Relaxed surfaces of SbP8 (P-1)

Miller indices refer to the conventional cell with roughly a = 5.6 Å, b = 6.6 Å, c = 21.9 Å, alpha = 90.0°, beta = 88.7°, gamma = 73.1°. A slab's termination, or an adsorbate's site, needn't be the most stable one. Unless it was free, the lattice is the bulk crystal's, which may come from another functional.

A (1-12) slab (128 P and 16 Sb atoms), relaxed in r2SCAN+rVV10 with the first 54 atoms held:
144
Lattice="9.8362 0 0 1.4043 22.8865 0 0 0 27.9993" pbc="T T F"
P 9.645 5.487 11.368
P 6.645 0.859 11.453
P 4.264 3.328 11.575
P 2.706 21.444 11.633
P 8.172 3.877 11.699
P 5.186 18.987 11.683
P 2.765 1.716 11.82
Sb 5.478 6.719 11.808
P 6.632 22.096 11.822
P 6.711 12.08 11.949
P 2.312 14.168 11.868
P 9.688 16.685 11.866
P 3.777 17.325 12.049
P 1.296 19.785 12.003
Sb 9.117 9.109 12.076
P 0.843 12.531 12.145
P 8.278 15.027 12.224
P 5.322 10.41 12.299
P 6.849 4.937 13.111
P 3.894 0.32 13.186
P 1.492 2.816 13.265
Sb 3.055 6.238 13.334
P 2.444 18.448 13.407
P 9.799 20.908 13.361
P 9.859 1.178 13.543
P 5.46 3.266 13.461
P 3.887 21.547 13.544
Sb 6.694 8.627 13.603
P 9.407 13.631 13.59
P 6.944 16.137 13.588
P 4 11.47 13.711
P 8.39 19.246 13.727
P 7.907 12.018 13.835
P 1.033 16.789 13.777
P 2.527 9.859 14.042
P 5.527 14.487 13.957
P 4.157 4.41 14.819
P 2.562 22.669 14.905
P 8.613 2.251 15.026
P 9.534 17.91 15.134
P 7.055 20.367 15.085
P 2.684 2.799 15.15
P 7.113 0.639 15.272
Sb 9.826 5.642 15.259
P 6.661 13.091 15.319
P 4.201 15.608 15.318
P 10.98 21.018 15.273
P 1.224 11.003 15.4
Sb 3.629 8.031 15.528
P 8.125 16.248 15.501
P 5.645 18.707 15.454
P 5.192 11.454 15.596
P 2.79 13.95 15.676
P 9.671 9.333 15.751
P 1.552 2.475 7.444
P 4.762 7.748 7.536
P 4.258 12.119 7.503
P 6.742 15.374 7.572
P 9.901 20.558 7.655
P 10.006 4.127 8.097
P 8.453 22.189 8.196
P 3.94 6.017 8.257
Sb 0.897 7.857 8.323
P 5.666 17.138 8.321
P 1.032 0.737 8.416
P 8.301 2.778 8.453
P 2.566 13.062 8.504
P 6.046 13.529 8.556
P 6.795 20.811 8.621
P 9.412 18.835 8.676
P 0.969 11.555 8.772
P 3.93 15.954 8.852
Sb 4.618 9.888 8.974
P 9.363 1.405 9.821
P 6.994 3.926 9.82
P 2.35 6.339 9.759
Sb 8.428 7.293 9.946
P 5.461 22.001 9.917
P 1.242 4.43 10.049
P 7.854 19.472 10.025
P 5.531 2.269 10.078
P 2.642 17.204 10.133
Sb 2.048 9.695 10.178
P 9.502 12.61 10.242
P 5.045 14.542 10.199
P 9.439 22.568 10.192
P 4.051 20.331 10.265
P 6.556 17.751 10.403
P 3.531 12.996 10.498
P 1.197 15.576 10.504
P 8.041 10.974 10.569
P 1.315 3.828 16.544
P 9.645 22.136 16.637
P 5.902 1.762 16.757
Sb 7.43 5.124 16.826
P 4.309 19.815 16.82
P 9.795 2.132 16.91
P 6.783 17.369 16.86
P 4.364 0.181 16.992
P 3.916 12.563 17.044
P 1.435 15.05 17.038
P 8.202 20.509 17.013
Sb 1.223 7.553 17.051
P 8.369 10.334 17.182
P 5.35 15.728 17.243
P 2.87 18.18 17.176
P 2.399 10.975 17.3
P 6.948 8.644 17.401
P 9.802 13.435 17.407
P 8.539 3.288 18.298
Sb 4.567 4.79 18.339
P 6.86 21.605 18.381
P 1.485 19.356 18.451
P 3.184 1.115 18.627
P 5.655 9.943 18.583
P 3.988 16.832 18.598
P 7.038 1.723 18.681
P 8.435 14.602 18.728
P 5.487 19.907 18.717
P 3.054 22.418 18.725
P 1.129 12.048 18.768
P 9.998 17.628 18.821
P 2.592 15.148 18.95
Sb 7.881 6.912 19.073
P 9.566 10.354 19.062
P 7.133 12.844 19.08
Sb 2.292 3.365 19.353
P 4.07 8.694 19.416
P 5.742 3.008 19.904
P 4.165 21.037 20.067
P 0.18 0.164 20.2
P 1.264 16.342 20.242
P 8.495 18.32 20.213
P 5.442 13.36 20.336
Sb 5.324 6.622 20.431
P 8.254 11.502 20.435
P 4.112 1.664 20.547
P 2.498 19.653 20.45
P 6.664 9.996 20.56
P 9.453 14.966 20.71
P 3.313 10.164 20.813
P 10.907 21.254 21.082
P 5.091 11.407 21.162
P 8.031 16.612 21.271
